Relaxed crystal structures

SmMn4Al8 (I4/mmm), relaxed in r2SCAN:
{"group": "I4/mmm", "cell": {"a": 8.939, "c": 5.104}, "sites": [["Sm", "2a", 0, 0, 0], ["Mn", "8f", 0.25, 0.25, 0.25], ["Al", "8i", 0.3434, 0, 0], ["Al", "8j", 0.2774, 0.5, 0]]}

CrPtAl (P63/mmc), relaxed in r2SCAN:
{"group": "P6_3/mmc", "cell": {"a": 4.363, "c": 5.355}, "sites": [["Cr", "2a", 0, 0, 0], ["Pt", "2c", "1/3", "2/3", 0.25], ["Al", "2d", "1/3", "2/3", 0.75]]}

Cr2Pt2AlGe (P-6m2), relaxed in r2SCAN:
{"group": "P-6m2", "cell": {"a": 4.328, "c": 5.506}, "sites": [["Cr", "2g", 0, 0, 0.248], ["Pt", "1c", "1/3", "2/3", 0], ["Al", "1e", "2/3", "1/3", 0], ["Pt", "1f", "2/3", "1/3", 0.5], ["Ge", "1d", "1/3", "2/3", 0.5]]}
